Relaxed structures: MnPd4

Films of MnPd4 with (001) faces were cut to different thicknesses. Each has the bulk's composition, and bare surfaces. The in-plane lattice was held at the bulk's, and all atoms relaxed.

MnPd4 (I4/m), spin-polarized, not the ground state, relaxed in PBEsol:
{"group": "I4/m", "cell": {"a": 6.083, "c": 3.906}, "sites": [["Mn", "2a", 0, 0, 0], ["Pd", "8h", 0.1005, 0.7008, 0.5]]}

The (001) surface of MnPd4 (I4/m), 3.9 Å film, spin-polarized, not the ground state, relaxed in PBEsol:
10
Lattice="6.0828 0 0 0 6.0828 0 0 0 14.9529" pbc="T T F"
Pd 1.831 0.616 6.518
Pd 5.466 1.831 6.518
Pd 0.616 4.252 6.518
Pd 4.252 5.466 6.518
Mn 3.041 3.041 6.691
Mn 0 0 8.261
Pd 3.658 1.211 8.435
Pd 1.211 2.425 8.435
Pd 4.872 3.658 8.435
Pd 2.425 4.872 8.435

The (001) surface of MnPd4 (I4/m), 3.9 Å film, spin-polarized, not the ground state, relaxed in r2SCAN:
10
Lattice="6.1573 0 0 0 6.1573 0 0 0 14.9529" pbc="T T F"
Pd 1.848 0.615 6.518
Pd 5.542 1.848 6.518
Pd 0.615 4.31 6.518
Pd 4.31 5.542 6.518
Mn 3.079 3.079 6.648
Mn 0 0 8.305
Pd 3.694 1.231 8.435
Pd 1.231 2.463 8.435
Pd 4.926 3.694 8.435
Pd 2.463 4.926 8.435

The (001) surface of MnPd4 (I4/m), 5.9 Å film, spin-polarized, not the ground state, relaxed in PBEsol:
15
Lattice="6.0828 0 0 0 6.0828 0 0 0 16.9058" pbc="T T F"
Pd 1.815 0.628 6.526
Pd 5.454 1.815 6.526
Pd 0.628 4.267 6.526
Pd 4.267 5.454 6.526
Mn 3.041 3.041 6.636
Mn 0 0 8.453
Pd 3.641 1.212 8.453
Pd 1.212 2.442 8.453
Pd 4.871 3.641 8.453
Pd 2.442 4.871 8.453
Mn 3.041 3.041 10.27
Pd 1.815 0.628 10.38
Pd 5.454 1.815 10.38
Pd 0.628 4.267 10.38
Pd 4.267 5.454 10.38

The (001) surface of MnPd4 (I4/m), 5.9 Å film, spin-polarized, not the ground state, relaxed in r2SCAN:
15
Lattice="6.1573 0 0 0 6.1573 0 0 0 16.9058" pbc="T T F"
Pd 1.839 0.631 6.514
Pd 5.526 1.839 6.514
Pd 0.631 4.318 6.514
Pd 4.318 5.526 6.514
Mn 3.079 3.079 6.594
Mn 0 0 8.453
Pd 3.679 1.232 8.453
Pd 1.232 2.479 8.453
Pd 4.926 3.679 8.453
Pd 2.479 4.926 8.453
Mn 3.079 3.079 10.312
Pd 1.839 0.631 10.392
Pd 5.526 1.839 10.392
Pd 0.631 4.318 10.392
Pd 4.318 5.526 10.392

The (001) surface of MnPd4 (I4/m), 7.8 Å film, spin-polarized, not the ground state, relaxed in PBEsol:
20
Lattice="6.0828 0 0 0 6.0828 0 0 0 18.8587" pbc="T T F"
Pd 1.827 0.63 6.528
Pd 5.452 1.827 6.528
Pd 0.63 4.256 6.528
Pd 4.256 5.452 6.528
Mn 3.041 3.041 6.6
Mn 0 0 8.419
Pd 3.652 1.222 8.456
Pd 1.222 2.431 8.456
Pd 4.86 3.652 8.456
Pd 2.431 4.86 8.456
Pd 1.819 0.61 10.402
Pd 5.472 1.819 10.402
Mn 3.041 3.041 10.44
Pd 0.61 4.264 10.402
Pd 4.264 5.472 10.402
Mn 0 0 12.259
Pd 3.672 1.215 12.331
Pd 1.215 2.411 12.331
Pd 4.868 3.672 12.331
Pd 2.411 4.868 12.331

The (001) surface of MnPd4 (I4/m), 7.8 Å film, spin-polarized, not the ground state, relaxed in r2SCAN:
20
Lattice="6.1573 0 0 0 6.1573 0 0 0 18.8587" pbc="T T F"
Pd 1.851 0.641 6.508
Pd 5.517 1.851 6.508
Pd 0.641 4.307 6.508
Pd 4.307 5.517 6.508
Mn 3.079 3.079 6.553
Mn 0 0 8.415
Pd 3.701 1.237 8.449
Pd 1.237 2.457 8.449
Pd 4.92 3.701 8.449
Pd 2.457 4.92 8.449
Pd 1.842 0.622 10.41
Pd 5.535 1.842 10.41
Mn 3.079 3.079 10.444
Pd 0.622 4.316 10.41
Pd 4.316 5.535 10.41
Mn 0 0 12.306
Pd 3.719 1.228 12.351
Pd 1.228 2.438 12.351
Pd 4.929 3.719 12.351
Pd 2.438 4.929 12.351
